Relaxed surfaces of LaSiBe12 (Fm-3c)

Miller indices refer to the conventional cell with roughly a = 10.6 Å. A slab's termination, or an adsorbate's site, needn't be the most stable one. Unless it was free, the lattice is the bulk crystal's, which may come from another functional.

A (100) slab with La2Si8 beyond the crystal's formula (Be48La6Si12), relaxed in r2SCAN:
66
Lattice="7.4654 0 0 0 7.4654 0 0 0 27.705" pbc="T T F"
Si 0.818 0.818 7.774
Si 4.55 2.915 7.774
Si 2.915 4.55 7.774
Si 6.648 6.648 7.774
La 3.733 0 8.425
La 0 3.733 8.425
Be 6.604 0.861 9.373
Be 2.872 2.872 9.373
Be 4.594 4.594 9.373
Be 0.861 6.604 9.373
Be 1.335 1.335 9.994
Be 5.067 2.398 9.994
Be 2.398 5.067 9.994
Be 6.131 6.131 9.994
Si 0 0 11.238
Be 5.269 0.487 11.193
Be 3.246 1.537 11.193
Be 6.978 2.196 11.193
Be 1.537 3.246 11.193
Si 3.733 3.733 11.238
Be 5.929 4.22 11.193
Be 0.487 5.269 11.193
Be 4.22 5.929 11.193
Be 2.196 6.978 11.193
Be 1.34 1.34 12.435
Be 5.073 2.392 12.435
Be 2.392 5.073 12.435
Be 6.125 6.125 12.435
Be 6.608 0.857 13.088
Be 2.876 2.876 13.088
Be 4.59 4.59 13.088
Be 0.857 6.608 13.088
La 3.733 0 13.852
La 0 3.733 13.852
Be 0.857 0.857 14.617
Be 4.59 2.876 14.617
Be 2.876 4.59 14.617
Be 6.608 6.608 14.617
Be 6.125 1.34 15.27
Be 2.392 2.392 15.27
Be 5.073 5.073 15.27
Be 1.34 6.125 15.27
Si 0 0 16.467
Be 2.196 0.487 16.512
Be 4.22 1.537 16.512
Be 0.487 2.196 16.512
Be 5.929 3.246 16.512
Si 3.733 3.733 16.467
Be 1.537 4.22 16.512
Be 6.978 5.269 16.512
Be 3.246 5.929 16.512
Be 5.269 6.978 16.512
Be 6.131 1.335 17.711
Be 2.398 2.398 17.711
Be 5.067 5.067 17.711
Be 1.335 6.131 17.711
Be 0.861 0.861 18.332
Be 4.594 2.872 18.332
Be 2.872 4.594 18.332
Be 6.604 6.604 18.332
La 3.733 0 19.28
La 0 3.733 19.28
Si 6.648 0.818 19.931
Si 2.915 2.915 19.931
Si 4.55 4.55 19.931
Si 0.818 6.648 19.931

A (100) slab with Be8La3Si5 beyond the crystal's formula (Be44La6Si8), relaxed in r2SCAN:
58
Lattice="7.4654 0 0 0 7.4654 0 0 0 26.1976" pbc="T T F"
La 3.749 0.01 7.81
La 7.449 3.743 7.81
Si 2.886 2.914 8.343
Si 0.847 6.646 8.343
Be 6.579 0.915 8.65
Be 4.619 4.648 8.65
Be 5.096 2.412 9.198
Be 6.102 6.144 9.198
Be 1.313 1.362 9.258
Be 2.42 5.095 9.258
Be 5.267 0.476 10.417
Be 3.268 1.552 10.423
Be 7.014 2.207 10.438
Be 1.547 3.294 10.439
Be 5.931 4.209 10.417
Be 0.465 5.285 10.423
Be 4.184 5.939 10.438
Be 2.186 7.027 10.439
Si 7.439 0.026 10.481
Si 3.76 3.759 10.481
Be 1.333 1.34 11.662
Be 5.065 2.409 11.668
Be 2.4 5.072 11.662
Be 6.133 6.142 11.668
Be 2.877 2.881 12.338
Be 0.855 6.614 12.338
Be 6.604 0.868 12.371
Be 4.594 4.6 12.371
La 3.736 0 13.099
La 7.463 3.733 13.099
Be 4.594 2.865 13.827
Be 6.604 6.598 13.827
Be 0.855 0.851 13.86
Be 2.877 4.584 13.86
Be 6.133 1.323 14.529
Be 2.4 2.393 14.536
Be 5.065 5.056 14.529
Be 1.333 6.126 14.536
Si 3.76 3.706 15.717
Si 7.439 7.439 15.717
Be 2.186 0.439 15.759
Be 4.184 1.526 15.76
Be 0.465 2.18 15.774
Be 5.931 3.256 15.78
Be 1.547 4.171 15.759
Be 7.014 5.259 15.76
Be 3.268 5.913 15.774
Be 5.267 6.989 15.78
Be 2.42 2.37 16.939
Be 1.313 6.103 16.939
Be 6.102 1.321 17
Be 5.096 5.054 17
Be 4.619 2.817 17.547
Be 6.579 6.55 17.547
Si 0.847 0.819 17.854
Si 2.886 4.552 17.854
La 7.449 3.723 18.388
La 3.749 7.455 18.388

A (100) slab with Be6La5Si beyond the crystal's formula (Be90La12Si8), relaxed in r2SCAN:
110
Lattice="7.4654 0 0 0 14.9307 0 0 0 26.1976" pbc="T T F"
La 3.745 0.036 7.872
La 7.419 3.79 7.915
La 3.78 7.384 7.911
La 0.013 11.161 7.856
Be 6.66 0.897 8.64
Si 4.597 4.567 8.582
Si 0.863 6.663 8.591
Be 2.893 10.318 8.64
Be 4.594 12.061 8.625
Be 0.862 14.098 8.636
Be 6.698 8.263 8.866
Be 2.395 12.557 9.21
Be 6.113 13.589 9.202
Be 1.342 1.339 9.332
Be 5.146 2.407 9.312
Be 1.361 8.823 9.314
Be 5.136 9.81 9.272
Be 2.426 5.111 9.421
Be 6.155 6.141 9.411
Be 5.256 0.514 10.445
Be 3.261 1.61 10.444
Si 3.751 11.192 10.45
Be 7.018 2.205 10.49
Be 1.578 3.279 10.478
Be 5.888 4.218 10.513
Be 0.496 5.299 10.501
Be 4.21 5.878 10.526
Be 2.166 7.004 10.519
Be 5.3 7.896 10.528
Be 3.273 9.001 10.485
Be 7.029 9.641 10.506
Be 1.569 10.726 10.477
Be 5.933 11.651 10.463
Be 0.475 12.733 10.458
Be 4.206 13.389 10.455
Be 2.199 14.485 10.459
Si 7.462 14.928 10.47
Be 5.034 2.426 11.639
Be 1.363 1.384 11.684
Be 2.4 5.061 11.673
Be 6.126 6.124 11.708
Be 1.327 8.78 11.669
Be 5.105 9.834 11.692
Be 2.409 12.534 11.684
Be 6.134 13.598 11.688
Be 2.923 2.931 12.305
Be 4.55 4.547 12.328
Be 6.68 8.266 12.326
Be 2.888 10.343 12.349
Be 4.587 12.042 12.348
Be 6.586 0.857 12.35
Be 0.839 6.638 12.357
Be 0.834 14.077 12.357
La 3.717 0.008 13.099
La 7.456 3.749 13.104
La 3.742 7.449 13.094
La 0.015 11.191 13.098
Be 0.845 0.855 13.848
Be 2.893 4.561 13.84
Be 4.612 10.341 13.847
Be 2.899 12.052 13.84
Be 6.611 14.086 13.85
Be 4.519 2.933 13.871
Be 6.648 6.651 13.869
Be 0.809 8.267 13.893
Be 6.093 1.364 14.506
Be 2.406 2.418 14.528
Be 5.072 5.075 14.49
Be 1.333 6.138 14.525
Be 2.37 9.814 14.514
Be 5.064 12.531 14.51
Be 1.324 13.595 14.514
Be 6.164 8.772 14.558
Si 7.447 0.006 15.748
Be 2.163 0.472 15.721
Be 4.169 1.557 15.692
Be 0.459 2.197 15.712
Be 5.898 3.302 15.669
Be 1.567 4.194 15.679
Be 6.988 5.321 15.672
Be 3.236 5.899 15.696
Be 5.31 6.98 15.685
Be 2.155 7.919 15.719
Be 4.18 8.993 15.708
Si 3.736 11.201 15.727
Be 1.534 11.644 15.739
Be 6.992 12.74 15.743
Be 3.258 13.396 15.74
Be 5.265 14.478 15.735
Be 0.472 9.588 15.754
Be 5.942 10.684 15.752
Be 5.043 5.057 16.787
Be 1.306 6.087 16.777
Be 6.062 1.388 16.926
Be 2.371 2.375 16.883
Be 6.052 8.791 16.886
Be 2.39 9.859 16.865
Be 5.085 12.54 16.996
Be 1.338 13.571 16.987
Be 4.5 2.935 17.331
Be 0.84 0.88 17.557
Si 2.869 4.535 17.606
Si 6.601 6.631 17.616
Be 4.538 10.301 17.557
Be 2.87 12.031 17.562
Be 6.604 14.068 17.572
La 3.72 0.037 18.342
La 7.418 3.814 18.287
La 3.779 7.408 18.283
La 7.453 11.162 18.326
